Relaxed structures from a DFT study of CH3CH2CH3 adsorbed on Al/Co-terminated CoAl(110)

They can include metastable forms and reference structures, such as a clean host or a free molecule. Learned potentials proposed many of the starting structures, and made any amorphous part.

A slab (Al32C3Co32H8), relaxed in rev-vdW-DF2 with the first 32 atoms held:
75
Lattice="9.8332 0 0 -3.2777 9.2708 0 0 0 25" pbc="T T F"
Al 0 0 6
Co 2.458 0 6
Al 4.917 0 6
Co 7.375 0 6
Co -0.819 2.318 6
Al 1.639 2.318 6
Co 4.097 2.318 6
Al 6.555 2.318 6
Al -1.639 4.635 6
Co 0.819 4.635 6
Al 3.278 4.635 6
Co 5.736 4.635 6
Co -2.458 6.953 6
Al 0 6.953 6
Co 2.458 6.953 6
Al 4.917 6.953 6
Co 0.819 1.159 8.007
Al 3.278 1.159 8.007
Co 5.736 1.159 8.007
Al 8.194 1.159 8.007
Al 0 3.477 8.007
Co 2.458 3.477 8.007
Al 4.917 3.477 8.007
Co 7.375 3.477 8.007
Co -0.819 5.794 8.007
Al 1.639 5.794 8.007
Co 4.097 5.794 8.007
Al 6.555 5.794 8.007
Al -1.639 8.112 8.007
Co 0.819 8.112 8.007
Al 3.278 8.112 8.007
Co 5.736 8.112 8.007
Co 2.451 0.005 10.004
Al 4.916 0.001 10.019
Co -0.813 2.313 10.002
Al 1.64 2.319 10.029
Co 4.098 2.32 9.995
Al 6.555 2.317 10.019
Al -1.638 4.636 10.018
Co 0.821 4.637 9.994
Al 3.28 4.639 10.016
Co 5.739 4.633 9.998
Al 4.914 6.949 10.016
Al -0.001 6.953 10.019
Co 2.455 6.955 9.997
Co 7.373 6.951 9.995
Co 4.096 9.268 9.994
Al 6.555 9.27 10.028
Co 5.736 1.158 11.944
Co 2.47 3.494 11.939
Co 7.38 3.473 11.942
Co -0.819 5.794 11.944
Co 4.097 5.794 11.945
Co 0.814 8.116 11.942
Co 5.724 8.095 11.939
Co 0.818 1.159 11.987
Al 3.292 1.167 12.116
Al 8.178 1.152 12.11
Al 0.002 3.493 12.112
Al 4.924 3.479 12.147
Al 1.639 5.803 12.147
Al 6.555 5.786 12.147
Al -1.641 8.095 12.114
Al 3.27 8.108 12.146
H 0.757 1.182 13.984
C 0.796 1.141 15.118
H 1.743 3.104 15.226
H 6.085 8.635 15.158
H 1.726 0.591 15.337
H 8.481 0.897 15.355
H -0.032 3.136 15.377
C 9.415 0.368 15.608
C 0.876 2.567 15.64
H 9.445 0.252 16.703
H 0.963 2.574 16.738

A slab (Al32C3Co32H8), relaxed in rev-vdW-DF2 with the first 32 atoms held:
75
Lattice="9.8332 0 0 -3.2777 9.2708 0 0 0 25" pbc="T T F"
Al 0 0 6
Co 2.458 0 6
Al 4.917 0 6
Co 7.375 0 6
Co -0.819 2.318 6
Al 1.639 2.318 6
Co 4.097 2.318 6
Al 6.555 2.318 6
Al -1.639 4.635 6
Co 0.819 4.635 6
Al 3.278 4.635 6
Co 5.736 4.635 6
Co -2.458 6.953 6
Al 0 6.953 6
Co 2.458 6.953 6
Al 4.917 6.953 6
Co 0.819 1.159 8.007
Al 3.278 1.159 8.007
Co 5.736 1.159 8.007
Al 8.194 1.159 8.007
Al 0 3.477 8.007
Co 2.458 3.477 8.007
Al 4.917 3.477 8.007
Co 7.375 3.477 8.007
Co -0.819 5.794 8.007
Al 1.639 5.794 8.007
Co 4.097 5.794 8.007
Al 6.555 5.794 8.007
Al -1.639 8.112 8.007
Co 0.819 8.112 8.007
Al 3.278 8.112 8.007
Co 5.736 8.112 8.007
Al 0 -0.001 10.018
Al 4.917 0.002 10.028
Co 7.376 0.003 9.995
Co -0.817 2.316 9.998
Al 1.639 2.318 10.019
Co 4.099 2.32 9.994
Al 6.558 2.322 10.016
Co 0.817 4.634 9.995
Al 3.277 4.636 10.019
Co 5.733 4.638 9.998
Al 8.191 4.632 10.016
Al -0.001 6.952 10.029
Co 2.451 6.959 10.003
Al 4.916 6.954 10.019
Co 7.373 6.951 9.995
Co -0.813 9.266 10.004
Co 0.824 1.155 11.942
Co 5.747 1.177 11.938
Co 2.458 3.478 11.944
Co 7.375 3.478 11.945
Co -0.833 5.777 11.939
Co 4.092 5.798 11.942
Co 5.735 8.113 11.944
Co 0.82 8.113 11.988
Al 3.278 1.177 12.111
Al 8.201 1.163 12.146
Al -0.001 3.468 12.147
Al 4.917 3.486 12.146
Al 1.636 5.779 12.113
Al 6.547 5.792 12.147
Al -1.655 8.104 12.113
Al 3.292 8.119 12.112
H 0.862 8.095 13.971
H 5.286 0.692 15.147
C 0.773 8.164 15.102
H -0.152 6.191 15.218
H -0.174 8.704 15.268
H 1.617 6.188 15.439
H 2.906 8.45 15.421
C 1.954 8.97 15.621
C 0.692 6.749 15.654
H 0.561 6.767 16.747
H 1.875 9.114 16.71

A slab (Al32C3Co32H8), relaxed in rev-vdW-DF2 with the first 32 atoms held:
75
Lattice="9.8332 0 0 -3.2777 9.2708 0 0 0 25" pbc="T T F"
Al 0 0 6
Co 2.458 0 6
Al 4.917 0 6
Co 7.375 0 6
Co -0.819 2.318 6
Al 1.639 2.318 6
Co 4.097 2.318 6
Al 6.555 2.318 6
Al -1.639 4.635 6
Co 0.819 4.635 6
Al 3.278 4.635 6
Co 5.736 4.635 6
Co -2.458 6.953 6
Al 0 6.953 6
Co 2.458 6.953 6
Al 4.917 6.953 6
Co 0.819 1.159 8.007
Al 3.278 1.159 8.007
Co 5.736 1.159 8.007
Al 8.194 1.159 8.007
Al 0 3.477 8.007
Co 2.458 3.477 8.007
Al 4.917 3.477 8.007
Co 7.375 3.477 8.007
Co -0.819 5.794 8.007
Al 1.639 5.794 8.007
Co 4.097 5.794 8.007
Al 6.555 5.794 8.007
Al -1.639 8.112 8.007
Co 0.819 8.112 8.007
Al 3.278 8.112 8.007
Co 5.736 8.112 8.007
Al 4.916 0 10.019
Co 7.372 0.002 9.998
Al 1.638 2.317 10.028
Co 4.09 2.323 10.003
Al 6.555 2.318 10.018
Co 9.013 2.315 9.995
Al -1.639 4.635 10.019
Co 0.827 4.63 10.004
Al 3.278 4.637 10.029
Co 5.737 4.638 9.994
Co -2.456 6.951 9.997
Al 0.001 6.953 10.019
Co 2.46 6.955 9.995
Al 4.919 6.957 10.016
Co -0.822 9.269 9.994
Al 6.552 9.267 10.016
Co 0.806 1.142 11.939
Co 5.731 1.163 11.942
Co 7.374 3.477 11.944
Co -0.815 5.791 11.942
Co 4.109 5.812 11.939
Co 0.819 8.112 11.944
Co 5.735 8.112 11.945
Co 2.458 3.475 11.988
Al 3.276 1.142 12.111
Al 8.186 1.156 12.147
Al -0.016 3.469 12.114
Al 4.931 3.484 12.112
Al 1.641 5.811 12.116
Al 6.563 5.797 12.147
Al -1.64 8.104 12.146
Al 3.278 8.12 12.147
H 2.496 3.431 13.98
C 2.436 3.465 15.114
H 1.172 1.685 15.16
H 3.977 5.005 15.219
H 1.608 4.164 15.32
H 2.908 1.357 15.374
H 4.589 3.341 15.388
C 2.1 2.068 15.613
C 3.752 4.013 15.64
H 1.971 2.068 16.707
H 3.722 4.107 16.737

A slab (Al32C3Co32H8), relaxed in rev-vdW-DF2 with the first 32 atoms held:
75
Lattice="9.8332 0 0 -3.2777 9.2708 0 0 0 25" pbc="T T F"
Al 0 0 6
Co 2.458 0 6
Al 4.917 0 6
Co 7.375 0 6
Co -0.819 2.318 6
Al 1.639 2.318 6
Co 4.097 2.318 6
Al 6.555 2.318 6
Al -1.639 4.635 6
Co 0.819 4.635 6
Al 3.278 4.635 6
Co 5.736 4.635 6
Co -2.458 6.953 6
Al 0 6.953 6
Co 2.458 6.953 6
Al 4.917 6.953 6
Co 0.819 1.159 8.007
Al 3.278 1.159 8.007
Co 5.736 1.159 8.007
Al 8.194 1.159 8.007
Al 0 3.477 8.007
Co 2.458 3.477 8.007
Al 4.917 3.477 8.007
Co 7.375 3.477 8.007
Co -0.819 5.794 8.007
Al 1.639 5.794 8.007
Co 4.097 5.794 8.007
Al 6.555 5.794 8.007
Al -1.639 8.112 8.007
Co 0.819 8.112 8.007
Al 3.278 8.112 8.007
Co 5.736 8.112 8.007
Al 0.002 0.003 10.016
Al 4.917 0 10.018
Co 7.377 0.002 9.994
Al 1.636 2.314 10.016
Co 4.095 2.316 9.994
Al 6.554 2.318 10.018
Co 9.011 2.32 9.998
Al -1.639 4.636 10.019
Co 0.818 4.633 9.995
Al 3.277 4.634 10.028
Co 5.729 4.64 10.004
Co 2.465 6.948 10.004
Co -2.457 6.956 9.994
Al 0 6.952 10.019
Al 4.917 6.954 10.029
Co -0.817 9.269 9.998
Co 0.819 1.159 11.944
Co 5.736 1.159 11.943
Co 2.446 3.459 11.939
Co 7.369 3.48 11.941
Co -0.82 5.795 11.944
Co 0.824 8.108 11.942
Co 5.748 8.13 11.939
Co 4.097 5.794 11.988
Al 3.277 1.151 12.147
Al 8.194 1.167 12.147
Al -0.008 3.474 12.146
Al 4.912 3.46 12.112
Al 1.624 5.786 12.116
Al 6.569 5.804 12.114
Al -1.632 8.115 12.148
Al 3.28 8.129 12.112
H 4.134 5.81 14.011
C 4.091 5.794 15.145
H 3.021 7.697 15.241
H 5.443 4.08 15.27
H 4.795 7.843 15.328
H 3.193 5.197 15.374
H 6.252 5.662 15.377
C 3.935 7.226 15.636
C 5.344 5.104 15.662
H 3.877 7.254 16.735
H 5.325 5.043 16.762

A slab (Al32C3Co32H8), relaxed in rev-vdW-DF2 with the first 32 atoms held:
75
Lattice="9.8332 0 0 -3.2777 9.2708 0 0 0 25" pbc="T T F"
Al 0 0 6
Co 2.458 0 6
Al 4.917 0 6
Co 7.375 0 6
Co -0.819 2.318 6
Al 1.639 2.318 6
Co 4.097 2.318 6
Al 6.555 2.318 6
Al -1.639 4.635 6
Co 0.819 4.635 6
Al 3.278 4.635 6
Co 5.736 4.635 6
Co -2.458 6.953 6
Al 0 6.953 6
Co 2.458 6.953 6
Al 4.917 6.953 6
Co 0.819 1.159 8.007
Al 3.278 1.159 8.007
Co 5.736 1.159 8.007
Al 8.194 1.159 8.007
Al 0 3.477 8.007
Co 2.458 3.477 8.007
Al 4.917 3.477 8.007
Co 7.375 3.477 8.007
Co -0.819 5.794 8.007
Al 1.639 5.794 8.007
Co 4.097 5.794 8.007
Al 6.555 5.794 8.007
Al -1.639 8.112 8.007
Co 0.819 8.112 8.007
Al 3.278 8.112 8.007
Co 5.736 8.112 8.007
Al 4.916 0 10.019
Co 7.372 0.002 9.998
Al 1.638 2.317 10.028
Co 4.09 2.323 10.003
Al 6.555 2.318 10.019
Co 9.013 2.315 9.995
Al -1.639 4.635 10.019
Co 0.827 4.63 10.004
Al 3.279 4.637 10.028
Co 5.737 4.638 9.994
Co -2.456 6.951 9.998
Al 0.001 6.953 10.019
Co 2.46 6.955 9.995
Al 4.919 6.957 10.016
Co -0.822 9.269 9.994
Al 6.553 9.267 10.016
Co 0.807 1.142 11.939
Co 5.731 1.162 11.942
Co 7.375 3.477 11.944
Co -0.815 5.791 11.942
Co 4.109 5.812 11.939
Co 0.819 8.112 11.944
Co 5.736 8.112 11.945
Co 2.459 3.476 11.988
Al 3.276 1.142 12.111
Al 8.187 1.156 12.147
Al -0.015 3.469 12.115
Al 4.931 3.484 12.111
Al 1.641 5.811 12.115
Al 6.563 5.798 12.146
Al -1.64 8.104 12.146
Al 3.278 8.12 12.147
H 2.504 3.44 13.982
C 2.449 3.482 15.116
H 1.315 1.619 15.193
H 3.878 5.13 15.191
H 1.574 4.122 15.322
H 3.074 1.417 15.389
H 4.607 3.516 15.382
C 2.219 2.07 15.632
C 3.725 4.13 15.629
H 2.103 2.071 16.727
H 3.693 4.238 16.724
